Relaxed structures: amorphous SiO2/HfO2 with an oxide layer of 75% Ag and 25% Ge

Each slab has the added oxide between SiO2 below and HfO2 above. Learned potentials melted, quenched and relaxed it. DFT then relaxed only its middle, for up to 12 steps.

A slab (Ag6Ge2Hf24O103Si24), relaxed in r2SCAN:
159
Lattice="10.5 0 0 0 10.5 0 0 0 29" pbc="T T F"
O 8.751 1.072 5.364
O 0.899 1.515 5.48
O 9.747 3.645 5.571
O 7.981 8.925 5.641
O 6.188 0.344 5.841
O 9.071 6.394 5.847
O 3.649 1.097 5.895
Si 9.928 2.061 5.951
Si 7.746 10.481 6.081
O 7.373 4.471 6.22
Si 8.949 4.845 6.353
Si 2.13 1.106 6.479
Si 8.864 7.868 6.522
O 10.311 8.581 6.602
Si 5.07 1.144 6.694
O 5.533 2.681 6.86
O 1.906 10.106 7.055
Si 6.373 3.944 7.37
O 9.815 1.931 7.58
O 2.064 2.247 7.612
O 8.029 0.079 7.686
O 5.334 5.141 7.711
Si 0.784 9.171 7.739
O 9.45 4.824 7.91
O 8.181 7.773 8.007
O 4.922 0.519 8.194
O 1.421 7.861 8.424
Si 9.256 0.728 8.519
O 7.304 3.575 8.664
O 10.433 10.126 8.751
O 3.167 4.187 8.861
Si 4.35 5.271 8.98
Si 2.384 2.801 9.075
O 3.718 6.763 9.059
Si 8.497 4.562 9.201
Si 7.734 7.442 9.528
O 7.67 5.863 9.636
Si 2.172 7.047 9.594
Si 4.569 0.779 9.804
O 8.887 1.363 9.903
O 3.414 1.886 9.892
O 1.114 3.103 9.991
O 1.228 5.779 9.979
O 5.259 4.903 10.227
O 6.319 7.903 10.283
O 3.827 9.96 10.366
O 9.468 4.306 10.458
O 8.89 8.039 10.486
Si 0.569 4.462 10.687
O 5.735 1.236 10.896
O 2.362 7.902 10.941
Si 8.957 1.073 11.475
Si 3.219 9.096 11.587
Si 5.008 4.79 11.792
O 8.127 10.216 11.782
Si 5.938 7.699 11.878
Si 8.659 8.706 11.942
O 10.464 0.83 12.016
O 8.026 2.251 12.035
O 3.448 4.564 12.053
Si 6.411 2.044 12.176
O 5.809 3.53 12.311
O 0.88 4.487 12.278
O 4.609 8.559 12.319
O 5.58 6.192 12.398
O 10.126 8.736 12.613
O 2.135 9.844 12.573
O 7.36 7.99 12.682
Si 0.535 10.086 12.941
Si 2.24 4.811 13.12
O 2.358 6.377 13.52
O 6.262 1.466 13.7
O 2.451 3.894 14.435
O 7.551 4.122 14.465
O 0.144 10.423 14.458
Ag 6.686 6.131 14.784
Ge 6.753 2.663 14.961
Hf 2.992 7.034 15.256
O 1.654 8.404 15.547
O 4.516 5.656 15.655
O 5.221 2.832 15.826
Ag 6.897 8.728 15.876
Ag 9.084 4.655 15.954
O 4.743 8.106 16.032
O 7.926 2.027 16.084
Hf 3.598 3.897 16.101
Hf 0.22 9.488 16.207
Ag 3.643 9.913 16.432
O 1.848 5.901 16.512
O 8.958 8.234 16.559
O 1.758 0.297 16.797
O 2.911 2.696 17.66
O 6.799 5.557 17.734
Hf 4.963 6.686 17.695
O 6.963 0.21 17.769
O 9.968 0.224 17.783
O 10.233 2.821 17.796
O 9.991 5.669 17.799
Ag 4.896 1.375 17.903
Hf 8.434 1.586 17.926
O 3.89 4.927 17.863
Ge 1.508 6.709 18.075
Hf 8.357 6.97 18.096
Hf 1.296 1.629 18.208
O 3.145 7.46 18.21
O 0.588 8.238 18.227
O 6.305 7.977 18.451
O 8.187 3.178 19.165
Hf 10.133 4.277 19.311
Ag 3.467 9.354 19.252
Hf 6.765 9.664 19.426
Hf 3.313 4 19.494
Hf 6.597 4.446 19.482
O 8.571 8.371 19.493
Hf 10.162 9.602 19.502
O 5.099 3.124 19.565
O 1.433 5.707 19.568
O 1.413 3.173 19.701
O 1.301 0.365 19.808
O 5.131 0.215 19.918
O 8.522 0.434 19.874
O 8.46 5.66 19.875
O 5.033 5.807 19.866
O 3.238 4.518 21.535
O 6.739 4.519 21.533
O 10.246 4.525 21.538
O 3.24 9.77 21.531
O 6.744 9.768 21.531
O 10.238 9.775 21.533
O 3.241 1.796 21.727
O 6.743 1.795 21.727
O 10.241 1.803 21.724
O 3.241 7.045 21.729
O 6.743 7.045 21.728
O 10.243 7.051 21.727
Hf 1.489 0.684 22.013
Hf 4.99 0.682 22.015
Hf 8.493 0.683 22.016
Hf 1.491 5.932 22.022
Hf 4.991 5.932 22.018
Hf 8.493 5.934 22.017
Hf 3.24 3.267 23.118
Hf 6.742 3.267 23.116
Hf 10.242 3.269 23.119
Hf 3.242 8.518 23.115
Hf 6.743 8.518 23.116
Hf 10.242 8.521 23.117
O 1.489 2.119 23.542
O 4.992 2.119 23.541
O 8.493 2.119 23.544
O 1.491 4.562 23.498
O 4.99 4.56 23.491
O 8.489 4.561 23.488
O 1.491 7.372 23.545
O 4.992 7.37 23.542
O 8.493 7.37 23.544
O 1.49 9.813 23.486
O 4.991 9.811 23.487
O 8.49 9.811 23.491

A slab (Ag6Ge2Hf24O103Si24), relaxed in r2SCAN:
159
Lattice="10.5 0 0 0 10.5 0 0 0 29" pbc="T T F"
O 8.5 3.417 5.051
O 6.526 1.433 5.569
Si 7.221 2.867 5.97
O 3.839 0.305 6.138
O 5.876 3.805 6.183
Si 9.366 3.855 6.44
Si 5.399 0.698 6.535
O 9.153 5.465 6.592
O 0.466 3.497 6.66
O 6.089 9.77 6.803
O 1.533 9.385 6.99
Si 2.679 0.043 7.286
O 8.234 2.994 7.322
O 3.312 3.668 7.283
O 7.688 7.738 7.381
O 1.906 1.447 7.518
Si 4.943 3.433 7.494
Si 1.785 3.06 7.585
O 5.182 1.82 7.725
Si 8.811 6.591 7.713
O 10.291 7.312 7.905
Si 6.584 8.789 7.97
Si 1.046 8.331 8.169
O 2.461 7.602 8.612
O 5.242 8.067 8.593
O 3.459 9.999 8.632
O 5.672 4.279 8.673
O 8.081 5.749 8.911
O 7.314 9.8 9.019
O 1.367 3.552 9.081
Si 3.756 8.474 9.164
O 0.505 9.265 9.383
Si 6.978 4.705 9.569
O 9.322 1.046 9.909
O 7.77 3.401 10.149
Si 8.066 0.01 10.209
O 3.276 1.954 10.281
Si 2.143 3.018 10.466
Ag 0.977 5.942 10.469
O 3.784 8.637 10.782
O 6.328 5.406 10.881
Si 10.406 9.142 10.912
O 6.983 0.938 11.004
O 8.764 9.279 11.003
O 2.726 4.393 11.156
Si 10.198 1.447 11.274
O 0.82 2.579 11.307
Si 7.569 2.405 11.43
O 0.236 7.717 11.546
O 0.418 0.032 11.637
Ag 4.082 1.258 12.097
O 2.981 6.669 12.116
O 8.99 2.092 12.192
Si 3.47 8.178 12.316
O 6.503 3.138 12.393
Si 6.316 4.784 12.4
Ag 9.072 6.67 12.384
Si 3.242 5.141 12.515
O 4.79 4.955 12.937
O 2.286 9.005 13.046
O 7.545 5.418 13.195
O 4.883 8.223 13.179
O 2.241 4.755 13.68
O 10.156 9.724 14.018
Ag 9.173 4.458 14.208
Si 1.288 9.582 14.228
O 7.456 10.373 14.186
O 4.459 0.776 14.298
O 1.812 0.621 14.369
Si 5.044 7.62 14.708
Si 8.804 9.675 14.938
Ge 5.929 0.076 15.023
O 0.392 3.54 15.007
O 3.622 7.014 15.042
Si 1.903 4.034 15.086
Si 3.066 1.205 15.216
O 2.982 2.806 15.209
O 6.143 6.548 15.173
O 8.503 8.137 15.24
O 1.489 8.705 15.57
O 5.435 8.954 15.666
Ag 9.927 1.898 15.83
O 2.139 5.098 16.29
O 8.973 10.496 16.338
Hf 7.553 6.93 16.491
O 6.011 0.805 16.574
Hf 2.429 7.243 16.572
O 3.015 0.562 16.673
O 8.89 5.527 16.729
Ag 5.516 4.378 17.555
O 0.98 6.623 17.88
O 7.552 8.63 17.877
O 3.416 8.667 17.854
O 0.344 1.038 17.986
Hf 5.598 9.953 17.99
O 3.525 3.411 18.101
O 7.792 3.48 18.087
O 3.686 6.205 18.114
O 0.208 3.936 18.284
Ge 9.078 4.704 18.3
O 6.665 6.268 18.276
O 0.347 9.068 18.304
Hf 2.053 10.318 18.32
Hf 9.146 10.195 18.386
Hf 2.124 4.86 18.466
O 7.047 0.465 18.906
O 4.276 0.47 18.994
O 9.147 6.197 19.382
Hf 0.316 2.293 19.633
Hf 0.379 7.478 19.599
Hf 3.621 7.521 19.625
Hf 7.41 7.48 19.618
Hf 3.758 2.287 19.683
Hf 7.457 2.304 19.69
O 2.012 1.103 19.85
O 9.193 1.075 19.875
O 5.55 8.456 19.899
O 5.611 3.135 20.133
O 2.04 6.242 20.082
O 9.049 8.73 20.081
O 2.114 8.833 20.094
O 2.056 3.568 20.162
O 9.088 3.573 20.203
O 0.334 2.327 21.794
O 3.831 2.32 21.795
O 7.328 2.324 21.798
O 0.332 7.577 21.795
O 3.833 7.572 21.786
O 7.332 7.575 21.791
O 3.832 4.846 21.983
O 0.331 4.854 21.992
O 7.334 4.85 21.985
O 0.334 10.103 21.981
O 3.834 10.098 21.989
O 7.335 10.103 21.984
Hf 2.079 3.735 22.277
Hf 5.582 3.731 22.276
Hf 9.083 3.737 22.279
Hf 2.083 8.986 22.273
Hf 5.584 8.985 22.273
Hf 9.084 8.986 22.273
Hf 0.334 1.07 23.375
Hf 3.833 1.069 23.38
Hf 7.334 1.068 23.379
Hf 0.333 6.324 23.38
Hf 3.834 6.319 23.37
Hf 7.334 6.322 23.374
O 9.085 2.362 23.749
O 2.085 7.614 23.746
O 5.582 7.614 23.744
O 9.082 7.616 23.747
O 2.079 2.362 23.752
O 5.579 2.364 23.755
O 2.085 5.173 23.803
O 5.583 5.173 23.797
O 9.081 5.174 23.808
O 2.082 10.42 23.802
O 5.586 10.422 23.8
O 9.084 10.421 23.801

A slab (Ag6Ge2Hf24O103Si24), relaxed in r2SCAN:
159
Lattice="10.5 0 0 0 10.5 0 0 0 29" pbc="T T F"
O 1.021 2.878 5.449
O 8.848 3.365 5.428
O 9.662 0.844 5.579
O 3.728 3.622 5.614
O 1.872 5.429 5.635
O 8.934 8.699 5.576
O 8.555 5.945 5.658
O 5.6 1.878 5.917
O 6.349 4.383 5.91
Si 10.038 2.383 5.968
Si 2.183 3.877 6.044
Si 7.954 4.515 6.175
O 3.03 7.819 6.263
Si 8.817 10.15 6.311
Si 5.149 3.364 6.362
Si 9.135 7.288 6.377
O 4.617 9.996 6.431
O 7.244 10.468 6.427
Si 1.817 6.752 6.59
O 0.26 7.228 6.555
Si 5.798 0.552 6.807
Si 4.233 8.568 7.097
O 5.679 7.827 7.292
O 10.024 2.492 7.596
O 2.139 3.711 7.665
O 8.223 7.359 7.736
O 8.171 4.303 7.79
O 9.385 9.998 7.812
O 4.959 3.397 7.99
O 2.187 6.271 8.102
O 5.723 0.973 8.389
Si 9.48 3.697 8.538
Si 6.803 7.678 8.461
O 0.044 4.913 8.641
O 3.749 8.803 8.611
O 1.15 9.013 8.609
Si 1.66 4.864 8.697
Si 10.202 9.527 9.093
Si 5.397 2.383 9.185
O 6.2 6.571 9.488
O 7.094 8.947 9.491
Si 2.439 8.648 9.582
O 10.447 0.358 9.945
O 9.284 3.133 10.003
O 6.538 3.196 10.053
O 9.542 8.425 10.084
O 2.143 4.458 10.194
O 4.307 2.054 10.345
O 2.414 7.399 10.509
O 2.419 9.943 10.716
O 1.594 1.955 10.825
Si 8.095 8.684 10.776
Si 1.158 0.44 11.001
Si 6.05 6.814 11.105
Si 1.796 3.431 11.4
Si 6.512 3.89 11.54
Si 9.336 3.312 11.588
O 7.533 7.387 11.56
O 4.989 7.906 11.63
O 5.771 5.322 11.679
O 8.269 9.927 11.802
Si 4.275 2.132 11.991
O 8.048 4.193 12.041
Ag 1.361 6.387 12.029
O 0.324 3.851 12.051
O 9.002 1.89 12.214
O 0.408 0.102 12.407
O 3.074 3.224 12.386
O 5.686 2.83 12.48
Si 9.308 0.375 12.603
O 4.102 0.665 12.626
Hf 3.871 9.139 12.71
O 2.199 8.475 13.402
O 9.013 0.365 14.195
O 1.147 6.221 14.245
O 10.291 8.493 14.426
O 4.676 8.751 14.447
Si 1.272 7.808 14.567
Ag 6.974 1.233 15.037
Ge 10.136 10.012 15.283
Ag 8.521 3.898 15.483
O 1.193 0.211 15.661
Ag 0.525 4.968 15.718
O 1.821 8.157 16.063
Ge 5.242 8.503 16.06
O 6.521 3.091 16.184
Ag 4.977 4.766 16.202
O 6.488 9.704 16.226
O 5.971 6.924 16.406
O 9.283 9.905 16.721
Hf 2.043 9.934 17.315
O 0.173 3.87 17.402
O 4.005 8.779 17.376
Ag 2.104 6.466 17.463
O 3.239 1.235 17.689
O 3.092 4.353 17.68
O 8.501 1.405 17.822
O 8.02 4.72 17.873
O 8.647 7.909 17.853
Hf 7.655 9.898 17.861
Hf 7.07 2.78 18.072
Hf 7.181 6.593 18.115
Hf 1.755 2.777 18.177
O 0.83 0.951 18.265
O 6.178 0.824 18.535
O 1.048 8.876 18.655
O 6.346 8.489 18.841
O 5.489 6.116 19.065
O 0.378 6.2 19.135
O 5.455 3.184 19.17
Hf 9.688 4.635 19.233
Hf 4.423 1.247 19.306
Hf 4.464 8.088 19.346
Hf 9.74 1.317 19.387
Hf 4.12 4.71 19.375
Hf 9.972 7.956 19.356
O 0.441 3.035 19.702
O 8.806 9.94 19.731
O 8.374 2.934 19.83
O 3.574 9.905 19.802
O 3.056 2.855 19.851
O 8.394 6.351 19.872
O 3.17 6.516 19.858
O 4.404 1.169 21.497
O 9.651 1.166 21.478
O 4.402 4.668 21.497
O 9.651 4.661 21.482
O 4.404 8.163 21.496
O 9.652 8.167 21.48
O 1.876 1.165 21.684
O 7.123 1.162 21.681
O 1.877 4.662 21.687
O 7.122 4.664 21.675
O 1.878 8.167 21.686
O 7.123 8.162 21.672
Hf 2.994 2.913 21.983
Hf 8.24 2.914 21.96
Hf 2.995 6.415 21.98
Hf 8.242 6.413 21.959
Hf 2.992 9.916 21.979
Hf 8.24 9.913 21.959
Hf 0.399 1.163 23.068
Hf 5.659 1.161 23.079
Hf 0.403 4.66 23.069
Hf 5.659 4.663 23.076
Hf 0.403 8.164 23.067
Hf 5.66 8.16 23.074
O 9.609 2.913 23.434
O 9.61 6.414 23.434
O 9.607 9.919 23.433
O 1.551 2.91 23.504
O 4.364 2.917 23.456
O 6.807 2.914 23.492
O 1.55 6.413 23.496
O 4.363 6.415 23.456
O 6.808 6.413 23.49
O 1.548 9.914 23.5
O 4.363 9.916 23.451
O 6.807 9.907 23.493

A slab (Ag6Ge2Hf24O103Si24), relaxed in r2SCAN:
159
Lattice="10.5 0 0 0 10.5 0 0 0 29" pbc="T T F"
O 0.058 4.29 5.276
O 0.013 8.662 5.268
O 8.322 10.027 5.347
O 9.067 2.102 5.384
O 1.52 6.485 5.519
O 8.272 7.332 5.542
O 2.605 4.09 5.641
O 2.578 8.879 5.607
O 6.614 1.457 5.665
O 8.034 4.657 5.738
Si 9.26 3.594 5.945
Si 9.034 8.709 5.917
Si 8.101 0.973 6.02
Si 1.323 4.971 6.015
Si 1.286 8.006 5.996
O 4.821 10.1 6.031
O 4.25 2.17 6.125
O 4.728 7.453 6.162
Si 5.319 1.043 6.521
O 4.949 4.838 6.463
Si 8.076 6.075 6.545
Si 3.943 8.838 6.458
Si 3.852 3.66 6.553
Si 5.199 6.271 7.168
O 6.773 6.34 7.429
O 9.126 8.83 7.542
O 8.233 0.871 7.643
O 9.481 3.463 7.562
O 1.112 4.947 7.644
O 9.29 6.03 7.627
O 1.049 8.034 7.609
O 3.565 8.89 8.037
O 5.707 0.946 8.111
O 3.523 3.583 8.113
Si 10.117 4.784 8.266
Si 10.39 8.672 8.544
O 4.507 6.543 8.615
Si 7.152 0.854 8.862
O 1.491 1.993 8.89
O 0.304 10.154 9.022
Si 4.284 8.033 9.175
O 5.804 8.541 9.248
Si 2.82 2.844 9.36
Si 0.595 1.001 9.824
O 7.275 2.16 9.834
O 10.238 4.759 9.834
O 10.179 7.786 9.87
O 7.525 10.167 9.909
O 3.677 1.724 10.243
O 9.776 1.781 10.261
O 2.511 4.001 10.461
Si 6.759 8.87 10.473
O 3.576 8.275 10.603
O 7.769 7.697 10.848
Si 8.406 2.216 11.011
O 1.452 0.677 11.174
Si 9.342 7.647 11.251
Si 9.902 4.682 11.403
O 8.592 3.759 11.546
Si 2.931 1.181 11.601
O 5.796 9.099 11.787
O 9.618 6.185 11.905
Si 4.174 8.873 12.004
Si 2.254 3.988 12.067
O 8.123 1.349 12.304
O 0.632 4.058 12.256
O 3.637 10.394 12.307
O 9.65 8.777 12.358
O 2.784 2.494 12.6
O 2.946 5.261 12.75
O 3.879 7.79 13.137
Ag 7.173 10.242 13.426
Ag 0.848 8.164 13.556
Si 3.284 6.419 13.893
Ag 8.53 2.31 14.121
Ag 8.677 8.059 14.122
O 1.989 6.859 14.724
O 4.444 5.792 14.812
Ag 3.023 1.515 15.287
O 5.399 2.825 15.264
O 6.242 0.163 15.471
O 8.086 7.179 15.803
O 2.475 3.684 15.946
Ag 10.458 6.619 15.912
O 3.365 9.805 15.889
Ge 6.593 1.829 16.027
O 8.117 2.741 16.148
Hf 4.361 4.329 16.162
Ge 5.032 9.727 16.435
O 5.954 8.499 17.27
O 6.098 4.919 17.459
Hf 7.292 6.78 17.489
O 8.664 5.155 17.674
O 3.543 5.594 17.68
O 1.077 8.592 17.742
O 4.582 0.189 17.846
O 1.486 1.496 17.785
O 6.564 1.809 17.793
O 4.092 2.998 17.843
Hf 1.954 3.551 17.916
O 0.936 5.438 17.93
Hf 7.535 3.615 18.148
Hf 2.463 10.209 18.093
O 9.349 10.424 18.436
Hf 2.195 6.976 18.479
O 3.531 8.519 18.552
O 10.472 3.317 18.788
O 8.766 7.35 18.755
Hf 5.001 1.669 19.197
O 5.913 6.876 19.232
Hf 10.407 1.348 19.278
Hf 10.063 8.779 19.271
Hf 4.695 5.162 19.355
Hf 9.874 5.399 19.405
Hf 5.304 8.821 19.515
O 5.928 3.462 19.713
O 3.292 0.786 19.787
O 2.882 3.856 19.788
O 1.1 10.144 19.799
O 6.27 0.092 19.873
O 0.732 7.116 19.936
O 8.309 3.994 19.984
O 3.248 6.425 20.179
O 9.007 1.233 20.823
O 1.011 1.792 21.045
O 0.657 4.886 21.123
O 4.012 9.181 21.07
O 9.006 6.072 21.234
O 9.178 8.903 21.29
O 5.589 5.286 21.35
O 6.493 8.661 21.432
Hf 2.382 0.11 21.631
Hf 2.097 3.455 21.596
Hf 7.081 3.768 21.617
Hf 7.523 0.006 21.699
O 6.386 1.846 21.772
Hf 1.988 6.717 21.853
O 1.53 8.686 21.968
O 3.409 2.006 22.123
Hf 7.66 7.19 22.379
Hf 10.08 1.691 22.542
O 3.025 4.912 22.602
O 8.714 3.186 22.663
Hf 9.869 4.999 22.759
Hf 4.868 8.826 22.834
Hf 10.253 8.97 23
O 7.591 5.262 23.065
O 3.572 7.24 23.061
O 8.903 0.148 23.207
O 0.901 0.242 23.152
Hf 4.995 1.597 23.205
O 0.676 3.38 23.184
Hf 4.879 5.499 23.165
O 0.452 6.659 23.245
O 6.187 10.407 23.325
O 3.674 10.389 23.364
O 5.957 7.212 23.598
O 5.326 3.547 23.68
O 8.719 7.948 23.772

A slab (Ag6Ge2Hf24O103Si24), relaxed in r2SCAN:
159
Lattice="10.5 0 0 0 10.5 0 0 0 28" pbc="T T F"
O 4.976 3.59 5.053
O 7.311 4.863 5.104
O 5.118 6.359 5.113
O 6.064 8.851 5.165
O 5.819 0.955 5.254
O 8.28 0.032 5.386
O 0.345 1.408 5.431
O 8.697 2.614 5.359
O 3.318 1.573 5.531
Si 5.746 4.946 5.569
Si 4.845 2.131 5.805
Si 5.002 7.804 5.843
O 3.46 8.271 5.768
Si 6.719 10.214 5.79
Si 9.296 1.217 5.935
Si 8.514 4.124 5.917
O 9.864 5.05 5.862
Si 1.825 1.175 6.109
O 1.703 10.051 6.115
O 1.164 7.209 6.32
Si 2.095 8.552 6.595
Si 0.31 5.913 6.894
O 5.679 4.941 7.202
O 5.481 2.404 7.315
O 1.847 2.175 7.397
O 7.958 3.794 7.413
O 5.318 7.782 7.443
O 6.62 9.999 7.427
O 9.252 0.925 7.564
O 1.253 4.799 7.626
Si 6.4 3.652 7.886
O 9.771 6.56 7.919
O 2.117 8.838 8.193
Si 1.799 3.466 8.376
Si 5.643 9.071 8.376
O 8.858 8.914 8.594
O 4.357 10.012 8.694
Si 9.188 10.497 8.902
Si 8.913 7.349 8.981
O 7.492 6.489 9.105
O 3.128 3.969 9.222
Si 2.869 9.769 9.311
O 0.229 0.08 9.377
O 6.466 3.282 9.409
O 0.797 2.824 9.51
O 6.167 8.716 9.879
O 2.457 0.733 9.951
O 8.361 0.546 10.179
Si 0.931 1.327 10.157
O 2.752 8.749 10.53
O 9.289 6.93 10.563
Si 7.842 6.123 10.677
Si 3.455 4.495 10.765
O 3.285 6.142 10.841
Si 6.472 3.575 10.969
O 5.01 4.219 11.214
O 7.769 4.594 11.162
Si 6.112 8.271 11.432
Si 3.211 7.603 11.514
O 0.16 1.464 11.593
O 6.783 6.825 11.653
O 6.914 2.278 11.808
O 2.438 3.798 11.78
Hf 8.715 1.296 12.022
O 4.645 8.143 12.07
O 6.99 9.239 12.381
O 2.165 7.731 12.75
Ag 0.883 4.713 12.822
O 8.71 10.473 13.545
Ag 2.515 2.464 13.556
O 9.156 7.899 13.597
O 8.822 2.614 13.742
Si 7.978 9.03 13.674
O 4.683 3.447 14.003
Ag 6.385 2.17 14.114
O 9.881 5.44 14.221
Si 2.488 7.582 14.317
O 3.62 6.465 14.436
Si 9.847 6.999 14.753
Ag 4.922 10.058 14.944
O 0.943 7.377 14.971
O 7.125 8.715 15
Hf 8.988 3.911 15.14
Ag 10.056 0.78 15.207
O 1.753 1.298 15.246
Hf 4.397 4.8 15.258
O 2.854 8.802 15.327
O 7.261 4.629 15.668
O 2.541 4.412 15.764
O 9.05 7.088 16.151
Ge 2.533 1.184 16.743
Ag 6.646 1.252 16.724
O 10.215 3.444 16.688
O 0.07 9.63 16.764
O 4.295 1.22 16.872
O 5.197 3.707 16.883
O 5.499 6.3 16.854
Hf 7.049 7.844 16.905
Hf 1.588 8.402 16.979
O 5.767 9.428 17.031
O 0.863 6.421 17.342
Hf 1.499 4.489 17.39
Ge 6.683 4.704 17.448
O 8.593 1.011 17.698
O 2.47 10.222 17.765
O 2.338 2.549 17.91
O 7.732 6.048 18.042
O 7.653 3.364 18.056
O 3.199 7.951 18.143
O 8.343 8.465 18.301
Hf 4.454 9.843 18.444
Hf 9.43 2.747 18.537
Hf 4.299 2.929 18.511
Hf 9.639 6.643 18.485
Hf 9.647 10.026 18.49
O 3.077 4.87 18.569
Hf 4.372 6.459 18.633
O 10.456 4.647 18.988
O 0.343 8.26 19.019
O 0.189 1.214 19.104
O 5.271 1.188 19.108
O 5.588 4.679 19.072
O 5.56 8.108 19.099
O 4.295 2.943 20.697
O 9.546 2.939 20.696
O 4.298 6.436 20.692
O 9.545 6.441 20.692
O 4.295 9.953 20.689
O 9.544 9.951 20.688
O 1.571 2.942 20.895
O 6.821 2.938 20.886
O 1.568 6.438 20.889
O 6.819 6.434 20.893
O 1.568 9.943 20.886
O 6.817 9.938 20.889
Hf 0.452 1.191 21.18
Hf 5.702 1.189 21.178
Hf 0.454 4.688 21.184
Hf 5.702 4.685 21.183
Hf 0.455 8.191 21.176
Hf 5.708 8.187 21.179
Hf 3.039 2.94 22.283
Hf 8.286 2.936 22.279
Hf 3.04 6.438 22.275
Hf 8.29 6.435 22.277
Hf 3.039 9.943 22.273
Hf 8.29 9.94 22.275
O 4.332 8.192 22.645
O 9.582 8.192 22.645
O 1.886 1.188 22.707
O 4.328 1.191 22.651
O 7.135 1.189 22.704
O 9.577 1.188 22.653
O 1.89 4.692 22.71
O 4.33 4.69 22.655
O 7.138 4.684 22.708
O 9.578 4.69 22.652
O 1.893 8.191 22.698
O 7.143 8.186 22.704

A slab (Ag6Ge2Hf24O103Si24), relaxed in r2SCAN:
159
Lattice="10.5 0 0 0 10.5 0 0 0 30" pbc="T T F"
O 4.485 0.013 5.464
O 4.401 7.62 5.527
O 4.502 2.638 6.01
O 2.312 8.982 6.104
Si 3.951 9.093 6.063
O 3.802 5.15 6.206
Si 5.057 1.201 6.461
O 6.688 1.162 6.626
O 2.048 3.235 6.838
Si 4.222 6.594 6.807
Si 3.596 3.694 6.854
O 0.42 6.954 7.241
Si 1.615 8.083 7.313
O 8.996 0.065 7.513
O 10.227 4.294 7.464
O 5.656 6.439 7.55
O 4.698 9.013 7.527
O 8.428 6.353 7.739
O 2.917 7.122 7.722
Si 7.608 0.792 7.942
Si 0.862 3.185 7.938
O 4.47 0.941 7.978
Si 9.959 5.845 7.98
O 0.477 1.61 8.121
O 0.916 9.347 8.114
Si 10.395 0.1 8.375
O 4.059 3.789 8.402
Si 6.963 6.134 8.442
O 6.933 4.547 8.732
Si 5.059 10.08 8.674
O 8.03 2.126 8.813
O 6.671 10.283 8.841
O 1.39 3.783 9.365
Si 7.155 3.214 9.617
O 10.3 5.876 9.561
Si 4.232 3.038 9.816
O 7.077 7.029 9.811
O 5.747 2.49 9.927
O 10.097 0.07 10.001
O 4.268 9.636 9.977
O 3.229 1.914 10.359
Si 0.887 4.984 10.371
O 4.669 6.76 10.478
O 2.16 5.993 10.675
O 4.083 4.247 10.828
O 7.895 3.52 11.016
Si 6.108 7.226 11.083
Si 3.663 5.719 11.182
Si 0.131 0.116 11.532
O 1.724 0.294 11.593
O 6.028 8.775 11.637
Si 4.483 9.425 11.575
O 0.283 4.642 11.804
Si 2.961 1.328 11.867
O 4.316 0.412 12.205
Ag 1.451 7.693 12.23
O 3.535 8.401 12.306
O 10.249 9.189 12.25
O 6.444 6.293 12.368
O 9.963 1.226 12.52
Si 7.489 3.395 12.582
O 5.897 3.753 12.75
O 3.954 5.658 12.799
O 2.755 2.36 13.046
O 7.559 1.863 13.149
Si 5.491 5.259 13.216
O 8.345 4.408 13.452
Hf 10.091 5.482 13.47
O 9.134 7.319 13.675
Si 8.89 1.155 13.75
Si 9.696 8.825 13.785
Ag 6.167 9.057 14.105
O 8.612 10.062 14.059
Ag 4.895 1.978 14.151
O 1.202 6.421 14.234
Ag 3.646 7.504 14.321
O 5.593 5.302 14.792
O 0.344 8.948 14.909
O 10.495 4.257 14.977
O 9.348 1.953 15.092
Ag 2.375 2.538 15.155
O 5.717 0.382 15.434
O 6.735 7.447 15.747
Si 9.508 3.402 15.876
Hf 1.012 7.393 15.995
Ag 4.089 9.385 16.118
O 8.086 4.096 16.437
Hf 6.478 5.442 16.52
O 2.911 7.569 16.455
O 5.481 3.235 16.981
O 10.187 6.165 17.093
Ge 7.326 8.373 17.079
O 9.006 8.914 17.101
Hf 5.918 1.259 17.167
O 7.952 1.526 17.336
O 2.732 2.614 17.292
O 10.191 3.274 17.377
O 4.845 5.796 17.525
O 0.862 0.588 17.591
O 2.103 5.205 17.718
O 4.202 0.295 17.937
O 6.597 9.73 17.879
O 1.04 8.188 18.03
Hf 9.538 0.328 18.087
Hf 3.888 4.031 18.094
O 7.424 6.918 18.146
Ge 0.458 4.707 18.386
Hf 8.096 3.305 18.514
Hf 2.499 1.134 18.64
Hf 9.702 7.461 18.646
Hf 2.648 7.107 18.753
O 4.506 8.033 18.822
O 6.591 4.545 18.982
O 9.311 4.73 19.304
O 6.108 1.429 19.423
O 9.18 1.835 19.52
O 0.661 6.261 19.549
Hf 5.68 6.388 19.508
O 9.634 9.45 19.55
Hf 5.41 9.787 19.599
O 1.145 3.526 19.712
O 3.773 2.72 19.794
O 3.762 5.381 19.767
O 1.276 0.738 20.248
O 3.752 0.118 20.4
O 6.417 8.191 20.415
O 8.975 7.289 20.607
O 2.711 7.742 20.659
Hf 10.491 2.175 21.026
Hf 2.71 3.951 21.192
Hf 5.351 2.014 21.295
Hf 10.138 5.699 21.395
O 5.989 5.915 21.458
Hf 9.974 9.12 21.536
O 6.168 0.093 21.581
O 1.624 5.463 21.726
Hf 2.527 0.372 21.961
O 9.717 3.797 22.007
Hf 7.389 7.415 22.042
O 9.675 0.629 22.104
O 1.775 2.3 22.133
O 4.409 3.924 22.235
O 7.197 2.504 22.299
O 1.242 9.427 22.265
O 0.155 7.338 22.512
Hf 2.246 7.496 22.516
O 8.453 5.837 22.748
O 8.332 9.095 22.66
O 4.243 1.115 22.785
Hf 7.965 0.753 23.219
O 3.363 9.229 23.216
Hf 5.283 9.68 23.198
Hf 5.051 5.637 23.258
Hf 8.089 3.88 23.433
O 5.848 7.708 23.369
O 3.296 6.369 23.76
O 6.435 4.639 24.232
O 8.688 2.224 24.338
O 6.523 0.061 24.389
